Relaxed structures from a DFT study of Ga2O3 (C2/m); β-gallia-type structure, axes b < c < a, β = 104°, in compression along [010]

They can include metastable forms, forms that only their symmetry keeps from distorting, and reference structures, such as a clean host or a free molecule. Many lattices were held, and may come from another functional.

The crystal (Ga2O3), relaxed in r2SCAN with its compressive strain held at 0.8% and its other strains free:
{"group": "C2/m", "cell": {"a": 12.325, "b": 3.021, "c": 5.818, "beta": 103.71}, "sites": [["Ga", "4i", 0.0909, 0, 0.2951], ["Ga", "4i", 0.1585, 0.5, 0.815], ["O", "4i", 0.0035, 0.5, 0.2438], ["O", "4i", 0.1648, 0, 0.6088], ["O", "4i", 0.1734, 0, 0.0633]]}

The crystal (Ga2O3), relaxed in r2SCAN with its compressive strain held at 2% and its other strains free:
{"group": "C2/m", "cell": {"a": 12.399, "b": 2.984, "c": 5.818, "beta": 103.6}, "sites": [["Ga", "4i", 0.0912, 0, 0.295], ["Ga", "4i", 0.1584, 0.5, 0.8155], ["O", "4i", 0.0029, 0.5, 0.2434], ["O", "4i", 0.1652, 0, 0.6079], ["O", "4i", 0.1735, 0, 0.0636]]}

The crystal (Ga2O3), relaxed in r2SCAN with its compressive strain held at 4% and its other strains free:
{"group": "C2/m", "cell": {"a": 12.521, "b": 2.923, "c": 5.82, "beta": 103.42}, "sites": [["Ga", "4i", 0.0915, 0, 0.2947], ["Ga", "4i", 0.1584, 0.5, 0.816], ["O", "4i", 0.0017, 0.5, 0.2428], ["O", "4i", 0.1658, 0, 0.6061], ["O", "4i", 0.1737, 0, 0.0642]]}

The crystal (Ga2O3), relaxed in r2SCAN with its compressive strain held at 6% and its other strains free:
{"group": "C2/m", "cell": {"a": 12.651, "b": 2.862, "c": 5.818, "beta": 103.21}, "sites": [["Ga", "4i", 0.0916, 0, 0.7942], ["Ga", "4i", 0.1581, 0.5, 0.3164], ["O", "4i", 0.0005, 0.5, 0.7418], ["O", "4i", 0.1661, 0, 0.1039], ["O", "4i", 0.174, 0, 0.5652]]}

The crystal (Ga2O3), relaxed in r2SCAN with its compressive strain held at 8% and its other strains free:
{"group": "C2/m", "cell": {"a": 12.791, "b": 2.801, "c": 5.819, "beta": 103.05}, "sites": [["Ga", "4i", 0.0917, 0, 0.7937], ["Ga", "4i", 0.1575, 0.5, 0.317], ["O", "4i", 0.0006, 0.5, 0.2593], ["O", "4i", 0.1661, 0, 0.1019], ["O", "4i", 0.1743, 0, 0.5665]]}

The crystal (Ga2O3), relaxed in r2SCAN with its compressive strain held at 10% and its other strains free:
{"group": "C2/m", "cell": {"a": 12.908, "b": 2.74, "c": 5.826, "beta": 102.89}, "sites": [["Ga", "4i", 0.092, 0, 0.7938], ["Ga", "4i", 0.1569, 0.5, 0.3173], ["O", "4i", 0.0016, 0.5, 0.2598], ["O", "4i", 0.1666, 0, 0.1004], ["O", "4i", 0.1743, 0, 0.5675]]}

The crystal (Ga2O3), relaxed in r2SCAN with its compressive strain held at 12% and its other strains free:
{"group": "C2/m", "cell": {"a": 12.998, "b": 2.68, "c": 5.834, "beta": 102.78}, "sites": [["Ga", "4i", 0.0925, 0, 0.2939], ["Ga", "4i", 0.1564, 0.5, 0.8172], ["O", "4i", 0.0026, 0.5, 0.7597], ["O", "4i", 0.1674, 0, 0.5983], ["O", "4i", 0.1744, 0, 0.0688]]}

The crystal (Ga2O3), relaxed in r2SCAN with its compressive strain held at 14% and its other strains free:
{"group": "C2/m", "cell": {"a": 13.107, "b": 2.619, "c": 5.85, "beta": 102.65}, "sites": [["Ga", "4i", 0.0927, 0, 0.7936], ["Ga", "4i", 0.1559, 0.5, 0.3175], ["O", "4i", 0.0038, 0.5, 0.261], ["O", "4i", 0.1676, 0, 0.096], ["O", "4i", 0.175, 0, 0.5705]]}

The crystal (Ga2O3), relaxed in r2SCAN with its compressive strain held at 16% and its other strains free:
{"group": "C2/m", "cell": {"a": 13.226, "b": 2.558, "c": 5.855, "beta": 102.66}, "sites": [["Ga", "4i", 0.0934, 0, 0.7933], ["Ga", "4i", 0.1544, 0.5, 0.3184], ["O", "4i", 0.004, 0.5, 0.2623], ["O", "4i", 0.167, 0, 0.0944], ["O", "4i", 0.1755, 0, 0.5724]]}

The crystal (Ga2O3), relaxed in r2SCAN with its compressive strain held at 18% and its other strains free:
{"group": "C2/m", "cell": {"a": 13.327, "b": 2.497, "c": 5.872, "beta": 102.58}, "sites": [["Ga", "4i", 0.0941, 0, 0.7933], ["Ga", "4i", 0.1533, 0.5, 0.3177], ["O", "4i", 0.0049, 0.5, 0.2625], ["O", "4i", 0.1679, 0, 0.0926], ["O", "4i", 0.1755, 0, 0.5735]]}

The crystal (Ga2O3), relaxed in r2SCAN with its compressive strain held at 20% and its other strains free:
{"group": "C2/m", "cell": {"a": 13.421, "b": 2.436, "c": 5.889, "beta": 102.5}, "sites": [["Ga", "4i", 0.0947, 0, 0.7932], ["Ga", "4i", 0.1519, 0.5, 0.3175], ["O", "4i", 0.0053, 0.5, 0.2625], ["O", "4i", 0.1682, 0, 0.0907], ["O", "4i", 0.1756, 0, 0.5746]]}

The crystal (Ga2O3), relaxed in r2SCAN with its compressive strain held at 22% and its other strains free, with forces of up to 0.18 eV/Å left:
{"group": "C2/m", "cell": {"a": 13.531, "b": 2.375, "c": 5.9, "beta": 102.38}, "sites": [["Ga", "4i", 0.0948, 0, 0.7934], ["Ga", "4i", 0.1514, 0.5, 0.3166], ["O", "4i", 0.0068, 0.5, 0.2632], ["O", "4i", 0.1688, 0, 0.0885], ["O", "4i", 0.1759, 0, 0.5773]]}

The crystal (Ga2O3), relaxed in r2SCAN with its compressive strain held at 24% and its other strains free:
{"group": "C2/m", "cell": {"a": 13.598, "b": 2.314, "c": 5.926, "beta": 102.41}, "sites": [["Ga", "4i", 0.0959, 0, 0.2933], ["Ga", "4i", 0.1499, 0.5, 0.8167], ["O", "4i", 0.0069, 0.5, 0.764], ["O", "4i", 0.1692, 0, 0.5869], ["O", "4i", 0.1764, 0, 0.0786]]}

The crystal (Ga2O3), relaxed in r2SCAN with its compressive strain held at 26% and its other strains free, with forces of up to 0.18 eV/Å left:
{"group": "C2/m", "cell": {"a": 13.683, "b": 2.253, "c": 5.945, "beta": 102.49}, "sites": [["Ga", "4i", 0.0969, 0, 0.7936], ["Ga", "4i", 0.1485, 0.5, 0.3165], ["O", "4i", 0.0072, 0.5, 0.2645], ["O", "4i", 0.1693, 0, 0.086], ["O", "4i", 0.1771, 0, 0.5807]]}

The crystal (Ga2O3), relaxed in r2SCAN with its compressive strain held at 28% and its other strains free, with forces of up to 0.27 eV/Å left:
{"group": "C2/m", "cell": {"a": 13.739, "b": 2.192, "c": 5.982, "beta": 102.33}, "sites": [["Ga", "4i", 0.098, 0, 0.7952], ["Ga", "4i", 0.1472, 0.5, 0.3178], ["O", "4i", 0.0073, 0.5, 0.2643], ["O", "4i", 0.1715, 0, 0.0848], ["O", "4i", 0.1766, 0, 0.5813]]}

The crystal (Ga2O3), relaxed in r2SCAN with its compressive strain held at 30% and its other strains free, with forces of up to 0.14 eV/Å left:
{"group": "C2/m", "cell": {"a": 13.849, "b": 2.131, "c": 6.038, "beta": 102.49}, "sites": [["Ga", "4i", 0.0992, 0, 0.7948], ["Ga", "4i", 0.146, 0.5, 0.3165], ["O", "4i", 0.0077, 0.5, 0.2647], ["O", "4i", 0.1716, 0, 0.0833], ["O", "4i", 0.1774, 0, 0.5833]]}

The crystal (Ga2O3), relaxed in PBEsol with its compressive strain held at 0.8% and its other strains free:
{"group": "C2/m", "cell": {"a": 12.341, "b": 3.027, "c": 5.816, "beta": 103.63}, "sites": [["Ga", "4i", 0.0907, 0, 0.2952], ["Ga", "4i", 0.1588, 0.5, 0.8147], ["O", "4i", 0.0033, 0.5, 0.2439], ["O", "4i", 0.1658, 0, 0.6088], ["O", "4i", 0.1733, 0, 0.0627]]}

The crystal (Ga2O3), relaxed in PBEsol with its compressive strain held at 2% and its other strains free:
{"group": "C2/m", "cell": {"a": 12.421, "b": 2.99, "c": 5.815, "beta": 103.51}, "sites": [["Ga", "4i", 0.0909, 0, 0.7951], ["Ga", "4i", 0.1586, 0.5, 0.3152], ["O", "4i", 0.0026, 0.5, 0.7434], ["O", "4i", 0.1662, 0, 0.1079], ["O", "4i", 0.1735, 0, 0.5632]]}

The crystal (Ga2O3), relaxed in PBEsol with its compressive strain held at 4% and its other strains free:
{"group": "C2/m", "cell": {"a": 12.558, "b": 2.929, "c": 5.813, "beta": 103.31}, "sites": [["Ga", "4i", 0.091, 0, 0.7947], ["Ga", "4i", 0.1584, 0.5, 0.3159], ["O", "4i", 0.0014, 0.5, 0.7425], ["O", "4i", 0.1666, 0, 0.106], ["O", "4i", 0.1738, 0, 0.5641]]}

The crystal (Ga2O3), relaxed in PBEsol with its compressive strain held at 6% and its other strains free:
{"group": "C2/m", "cell": {"a": 12.692, "b": 2.868, "c": 5.813, "beta": 103.11}, "sites": [["Ga", "4i", 0.0912, 0, 0.7943], ["Ga", "4i", 0.1581, 0.5, 0.3163], ["O", "4i", 0.0003, 0.5, 0.7416], ["O", "4i", 0.1669, 0, 0.1039], ["O", "4i", 0.1741, 0, 0.5651]]}

The crystal (Ga2O3), relaxed in PBEsol with its compressive strain held at 8% and its other strains free:
{"group": "C2/m", "cell": {"a": 12.816, "b": 2.807, "c": 5.816, "beta": 102.98}, "sites": [["Ga", "4i", 0.0912, 0, 0.2938], ["Ga", "4i", 0.1578, 0.5, 0.8168], ["O", "4i", 0.001, 0.5, 0.7591], ["O", "4i", 0.1673, 0, 0.6018], ["O", "4i", 0.1744, 0, 0.0666]]}

The crystal (Ga2O3), relaxed in PBEsol with its compressive strain held at 10% and its other strains free:
{"group": "C2/m", "cell": {"a": 12.93, "b": 2.746, "c": 5.825, "beta": 102.83}, "sites": [["Ga", "4i", 0.0917, 0, 0.7937], ["Ga", "4i", 0.1572, 0.5, 0.317], ["O", "4i", 0.002, 0.5, 0.26], ["O", "4i", 0.1676, 0, 0.0998], ["O", "4i", 0.1747, 0, 0.5679]]}

The crystal (Ga2O3), relaxed in PBEsol with its compressive strain held at 12% and its other strains free:
{"group": "C2/m", "cell": {"a": 13.045, "b": 2.685, "c": 5.834, "beta": 102.71}, "sites": [["Ga", "4i", 0.0921, 0, 0.7936], ["Ga", "4i", 0.1564, 0.5, 0.3173], ["O", "4i", 0.0029, 0.5, 0.2608], ["O", "4i", 0.1679, 0, 0.0977], ["O", "4i", 0.175, 0, 0.5694]]}

The crystal (Ga2O3), relaxed in PBEsol with its compressive strain held at 14% and its other strains free:
{"group": "C2/m", "cell": {"a": 13.155, "b": 2.624, "c": 5.845, "beta": 102.59}, "sites": [["Ga", "4i", 0.0927, 0, 0.7935], ["Ga", "4i", 0.1555, 0.5, 0.3171], ["O", "4i", 0.0037, 0.5, 0.2614], ["O", "4i", 0.1683, 0, 0.0956], ["O", "4i", 0.1753, 0, 0.5707]]}

The crystal (Ga2O3), relaxed in PBEsol with its compressive strain held at 16% and its other strains free:
{"group": "C2/m", "cell": {"a": 13.264, "b": 2.563, "c": 5.856, "beta": 102.52}, "sites": [["Ga", "4i", 0.0929, 0, 0.7933], ["Ga", "4i", 0.1546, 0.5, 0.3173], ["O", "4i", 0.0047, 0.5, 0.2621], ["O", "4i", 0.1687, 0, 0.0936], ["O", "4i", 0.1755, 0, 0.5725]]}

The crystal (Ga2O3), relaxed in PBEsol with its compressive strain held at 18% and its other strains free:
{"group": "C2/m", "cell": {"a": 13.372, "b": 2.502, "c": 5.87, "beta": 102.48}, "sites": [["Ga", "4i", 0.0936, 0, 0.7931], ["Ga", "4i", 0.1534, 0.5, 0.3174], ["O", "4i", 0.0054, 0.5, 0.2627], ["O", "4i", 0.1689, 0, 0.0915], ["O", "4i", 0.176, 0, 0.5744]]}

The crystal (Ga2O3), relaxed in PBEsol with its compressive strain held at 20% and its other strains free, with forces of up to 0.10 eV/Å left:
{"group": "C2/m", "cell": {"a": 13.46, "b": 2.441, "c": 5.886, "beta": 102.36}, "sites": [["Ga", "4i", 0.0938, 0, 0.7934], ["Ga", "4i", 0.1527, 0.5, 0.3169], ["O", "4i", 0.0065, 0.5, 0.2637], ["O", "4i", 0.1697, 0, 0.0899], ["O", "4i", 0.1762, 0, 0.576]]}

The crystal (Ga2O3), relaxed in PBEsol with its compressive strain held at 22% and its other strains free:
{"group": "C2/m", "cell": {"a": 13.542, "b": 2.38, "c": 5.908, "beta": 102.38}, "sites": [["Ga", "4i", 0.0949, 0, 0.2933], ["Ga", "4i", 0.1515, 0.5, 0.8171], ["O", "4i", 0.0069, 0.5, 0.7641], ["O", "4i", 0.1702, 0, 0.5879], ["O", "4i", 0.1767, 0, 0.0777]]}

The crystal (Ga2O3), relaxed in PBEsol with its compressive strain held at 24% and its other strains free:
{"group": "C2/m", "cell": {"a": 13.628, "b": 2.319, "c": 5.932, "beta": 102.4}, "sites": [["Ga", "4i", 0.0956, 0, 0.7935], ["Ga", "4i", 0.1505, 0.5, 0.3171], ["O", "4i", 0.0076, 0.5, 0.265], ["O", "4i", 0.1708, 0, 0.0863], ["O", "4i", 0.1774, 0, 0.5799]]}

The crystal (Ga2O3), relaxed in PBEsol with its compressive strain held at 26% and its other strains free, with forces of up to 0.17 eV/Å left:
{"group": "C2/m", "cell": {"a": 13.682, "b": 2.258, "c": 5.969, "beta": 102.41}, "sites": [["Ga", "4i", 0.0967, 0, 0.7933], ["Ga", "4i", 0.1494, 0.5, 0.3172], ["O", "4i", 0.0076, 0.5, 0.2655], ["O", "4i", 0.171, 0, 0.0843], ["O", "4i", 0.178, 0, 0.5814]]}

The crystal (Ga2O3), relaxed in PBEsol with its compressive strain held at 28% and its other strains free:
{"group": "C2/m", "cell": {"a": 13.771, "b": 2.197, "c": 6.008, "beta": 102.48}, "sites": [["Ga", "4i", 0.0975, 0, 0.7936], ["Ga", "4i", 0.1488, 0.5, 0.3169], ["O", "4i", 0.0087, 0.5, 0.2668], ["O", "4i", 0.1717, 0, 0.0832], ["O", "4i", 0.1787, 0, 0.5837]]}

The crystal (Ga2O3), relaxed in PBEsol with its compressive strain held at 30% and its other strains free:
{"group": "C2/m", "cell": {"a": 13.867, "b": 2.136, "c": 6.098, "beta": 102.7}, "sites": [["Ga", "4i", 0.0989, 0, 0.2937], ["Ga", "4i", 0.1482, 0.5, 0.8175], ["O", "4i", 0.0092, 0.5, 0.7678], ["O", "4i", 0.1719, 0, 0.5823], ["O", "4i", 0.1794, 0, 0.0853]]}

The crystal (Ga2O3), relaxed in RPBE with its compressive strain held at 0.8% and its other strains free:
{"group": "C2/m", "cell": {"a": 12.664, "b": 3.086, "c": 5.929, "beta": 103.58}, "sites": [["Ga", "4i", 0.0897, 0, 0.7947], ["Ga", "4i", 0.1582, 0.5, 0.3148], ["O", "4i", 0.0039, 0.5, 0.7428], ["O", "4i", 0.1628, 0, 0.1088], ["O", "4i", 0.1739, 0, 0.5653]]}

The crystal (Ga2O3), relaxed in RPBE with its compressive strain held at 2% and its other strains free:
{"group": "C2/m", "cell": {"a": 12.749, "b": 3.049, "c": 5.925, "beta": 103.45}, "sites": [["Ga", "4i", 0.0899, 0, 0.2946], ["Ga", "4i", 0.158, 0.5, 0.8155], ["O", "4i", 0.0034, 0.5, 0.2426], ["O", "4i", 0.1632, 0, 0.608], ["O", "4i", 0.174, 0, 0.0653]]}

The crystal (Ga2O3), relaxed in RPBE with its compressive strain held at 4% and its other strains free:
{"group": "C2/m", "cell": {"a": 12.889, "b": 2.986, "c": 5.92, "beta": 103.22}, "sites": [["Ga", "4i", 0.0902, 0, 0.7945], ["Ga", "4i", 0.1575, 0.5, 0.3166], ["O", "4i", 0.0025, 0.5, 0.7423], ["O", "4i", 0.1638, 0, 0.1065], ["O", "4i", 0.1739, 0, 0.5654]]}

The crystal (Ga2O3), relaxed in RPBE with its compressive strain held at 6% and its other strains free:
{"group": "C2/m", "cell": {"a": 13.039, "b": 2.924, "c": 5.916, "beta": 103.03}, "sites": [["Ga", "4i", 0.0904, 0, 0.7941], ["Ga", "4i", 0.1568, 0.5, 0.3172], ["O", "4i", 0.0016, 0.5, 0.7418], ["O", "4i", 0.1641, 0, 0.1048], ["O", "4i", 0.1739, 0, 0.5659]]}

The crystal (Ga2O3), relaxed in RPBE with its compressive strain held at 8% and its other strains free:
{"group": "C2/m", "cell": {"a": 13.199, "b": 2.862, "c": 5.915, "beta": 102.82}, "sites": [["Ga", "4i", 0.0906, 0, 0.7937], ["Ga", "4i", 0.1558, 0.5, 0.3177], ["O", "4i", 0.0007, 0.5, 0.7413], ["O", "4i", 0.1643, 0, 0.103], ["O", "4i", 0.1738, 0, 0.5664]]}

The crystal (Ga2O3), relaxed in RPBE with its compressive strain held at 10% and its other strains free:
{"group": "C2/m", "cell": {"a": 13.367, "b": 2.8, "c": 5.912, "beta": 102.67}, "sites": [["Ga", "4i", 0.0908, 0, 0.7934], ["Ga", "4i", 0.1546, 0.5, 0.3181], ["O", "4i", 0.0001, 0.5, 0.259], ["O", "4i", 0.1646, 0, 0.1014], ["O", "4i", 0.1734, 0, 0.5669]]}

The crystal (Ga2O3), relaxed in RPBE with its compressive strain held at 12% and its other strains free:
{"group": "C2/m", "cell": {"a": 13.539, "b": 2.737, "c": 5.912, "beta": 102.5}, "sites": [["Ga", "4i", 0.0913, 0, 0.7936], ["Ga", "4i", 0.1526, 0.5, 0.3186], ["O", "4i", 0.0006, 0.5, 0.2588], ["O", "4i", 0.1648, 0, 0.0999], ["O", "4i", 0.173, 0, 0.5677]]}

The crystal (Ga2O3), relaxed in RPBE with its compressive strain held at 14% and its other strains free:
{"group": "C2/m", "cell": {"a": 13.716, "b": 2.675, "c": 5.915, "beta": 102.25}, "sites": [["Ga", "4i", 0.092, 0, 0.7939], ["Ga", "4i", 0.15, 0.5, 0.3184], ["O", "4i", 0.001, 0.5, 0.2585], ["O", "4i", 0.1648, 0, 0.0984], ["O", "4i", 0.1721, 0, 0.5676]]}

The crystal (Ga2O3), relaxed in RPBE with its compressive strain held at 16% and its other strains free:
{"group": "C2/m", "cell": {"a": 13.973, "b": 2.613, "c": 5.913, "beta": 102.02}, "sites": [["Ga", "4i", 0.0925, 0, 0.2944], ["Ga", "4i", 0.1457, 0.5, 0.8181], ["O", "4i", 0.0007, 0.5, 0.7569], ["O", "4i", 0.1645, 0, 0.5975], ["O", "4i", 0.1703, 0, 0.0673]]}

The crystal (Ga2O3), relaxed in RPBE with its compressive strain held at 18% and its other strains free:
{"group": "C2/m", "cell": {"a": 16.239, "b": 2.551, "c": 5.88, "beta": 99.96}, "sites": [["Ga", "4i", 0.0844, 0, 0.2899], ["Ga", "4i", 0.1189, 0.5, 0.8061], ["O", "4i", 0.0024, 0.5, 0.2505], ["O", "4i", 0.146, 0, 0.5891], ["O", "4i", 0.1466, 0, 0.0505]]}

The crystal (Ga2O3), relaxed in RPBE with its compressive strain held at 17% and its other strains free:
{"group": "C2/m", "cell": {"a": 15.745, "b": 2.582, "c": 5.87, "beta": 100.29}, "sites": [["Ga", "4i", 0.0866, 0, 0.7917], ["Ga", "4i", 0.1229, 0.5, 0.3096], ["O", "4i", 0.0029, 0.5, 0.7499], ["O", "4i", 0.1499, 0, 0.0927], ["O", "4i", 0.1513, 0, 0.5528]]}

The crystal (Ga2O3), relaxed in RPBE with its compressive strain held at 16.5% and its other strains free, with forces of up to 0.11 eV/Å left:
{"group": "C2/m", "cell": {"a": 15.619, "b": 2.597, "c": 5.866, "beta": 100.41}, "sites": [["Ga", "4i", 0.0869, 0, 0.792], ["Ga", "4i", 0.124, 0.5, 0.3106], ["O", "4i", 0.0031, 0.5, 0.7498], ["O", "4i", 0.1507, 0, 0.0939], ["O", "4i", 0.1523, 0, 0.5533]]}

The crystal (Ga2O3), relaxed in RPBE with its compressive strain held at 16.25% and its other strains free, with forces of up to 0.13 eV/Å left:
{"group": "C2/m", "cell": {"a": 15.558, "b": 2.605, "c": 5.862, "beta": 100.47}, "sites": [["Ga", "4i", 0.0871, 0, 0.2922], ["Ga", "4i", 0.1246, 0.5, 0.8111], ["O", "4i", 0.0031, 0.5, 0.2498], ["O", "4i", 0.1511, 0, 0.5945], ["O", "4i", 0.1528, 0, 0.0536]]}

The crystal (Ga2O3), relaxed in RPBE with its compressive strain held at 16% and its other strains free:
{"group": "C2/m", "cell": {"a": 16.604, "b": 2.613, "c": 5.868, "beta": 99.34}, "sites": [["Ga", "4i", 0.0816, 0, 0.7866], ["Ga", "4i", 0.116, 0.5, 0.3026], ["O", "4i", 0.0032, 0.5, 0.7505], ["O", "4i", 0.1414, 0, 0.0856], ["O", "4i", 0.1421, 0, 0.5436]]}

The crystal (Ga2O3), relaxed in RPBE with its compressive strain held at 14.72% and its other strains free:
{"group": "C2/m", "cell": {"a": 13.82, "b": 2.653, "c": 5.914, "beta": 102.2}, "sites": [["Ga", "4i", 0.0921, 0, 0.2941], ["Ga", "4i", 0.1483, 0.5, 0.8183], ["O", "4i", 0.0009, 0.5, 0.7578], ["O", "4i", 0.1647, 0, 0.5983], ["O", "4i", 0.1714, 0, 0.0677]]}

The crystal (Ga2O3), relaxed in RPBE with its compressive strain held at 15.36% and its other strains free:
{"group": "C2/m", "cell": {"a": 13.922, "b": 2.633, "c": 5.914, "beta": 102.14}, "sites": [["Ga", "4i", 0.0923, 0, 0.7939], ["Ga", "4i", 0.1468, 0.5, 0.318], ["O", "4i", 0.0008, 0.5, 0.2573], ["O", "4i", 0.1643, 0, 0.098], ["O", "4i", 0.1706, 0, 0.5672]]}

The crystal (Ga2O3), relaxed in RPBE with its compressive strain held at 15.68% and its other strains free:
{"group": "C2/m", "cell": {"a": 13.987, "b": 2.623, "c": 5.911, "beta": 102.06}, "sites": [["Ga", "4i", 0.0922, 0, 0.7937], ["Ga", "4i", 0.1456, 0.5, 0.3178], ["O", "4i", 0.0006, 0.5, 0.257], ["O", "4i", 0.1642, 0, 0.0976], ["O", "4i", 0.1702, 0, 0.567]]}

The crystal (Ga2O3), relaxed in RPBE with its compressive strain held at 15.68% and its other strains free:
{"group": "C2/m", "cell": {"a": 16.502, "b": 2.623, "c": 5.865, "beta": 99.8}, "sites": [["Ga", "4i", 0.082, 0, 0.2889], ["Ga", "4i", 0.1169, 0.5, 0.8056], ["O", "4i", 0.0032, 0.5, 0.2503], ["O", "4i", 0.1421, 0, 0.5895], ["O", "4i", 0.143, 0, 0.0471]]}

The crystal (Ga2O3), relaxed in RPBE with its compressive strain held at 15.36% and its other strains free:
{"group": "C2/m", "cell": {"a": 16.618, "b": 2.633, "c": 5.862, "beta": 99.39}, "sites": [["Ga", "4i", 0.0811, 0, 0.7872], ["Ga", "4i", 0.1157, 0.5, 0.3031], ["O", "4i", 0.0033, 0.5, 0.7506], ["O", "4i", 0.1407, 0, 0.0869], ["O", "4i", 0.1414, 0, 0.5436]]}

The crystal (Ga2O3), relaxed in RPBE with its compressive strain held at 15.04% and its other strains free:
{"group": "C2/m", "cell": {"a": 13.873, "b": 2.643, "c": 5.914, "beta": 102.18}, "sites": [["Ga", "4i", 0.0922, 0, 0.2939], ["Ga", "4i", 0.1475, 0.5, 0.8182], ["O", "4i", 0.0008, 0.5, 0.7575], ["O", "4i", 0.1645, 0, 0.5981], ["O", "4i", 0.171, 0, 0.0674]]}

The crystal (Ga2O3), relaxed in RPBE with its compressive strain held at 15.04% and its other strains free:
{"group": "C2/m", "cell": {"a": 16.553, "b": 2.643, "c": 5.862, "beta": 99.45}, "sites": [["Ga", "4i", 0.0813, 0, 0.7873], ["Ga", "4i", 0.1166, 0.5, 0.3038], ["O", "4i", 0.0033, 0.5, 0.7506], ["O", "4i", 0.1412, 0, 0.0875], ["O", "4i", 0.1421, 0, 0.5439]]}

The crystal (Ga2O3), relaxed in RPBE with its compressive strain held at 14.72% and its other strains free:
{"group": "C2/m", "cell": {"a": 16.488, "b": 2.653, "c": 5.859, "beta": 99.51}, "sites": [["Ga", "4i", 0.0816, 0, 0.7876], ["Ga", "4i", 0.1168, 0.5, 0.304], ["O", "4i", 0.0036, 0.5, 0.7508], ["O", "4i", 0.1415, 0, 0.0882], ["O", "4i", 0.1423, 0, 0.5438]]}

The crystal (Ga2O3), relaxed in RPBE with its compressive strain held at 14.36% and its other strains free, with forces of up to 0.13 eV/Å left:
{"group": "C2/m", "cell": {"a": 13.775, "b": 2.664, "c": 5.917, "beta": 102.24}, "sites": [["Ga", "4i", 0.0923, 0, 0.7943], ["Ga", "4i", 0.1491, 0.5, 0.3184], ["O", "4i", 0.0009, 0.5, 0.258], ["O", "4i", 0.1647, 0, 0.0987], ["O", "4i", 0.1715, 0, 0.5674]]}
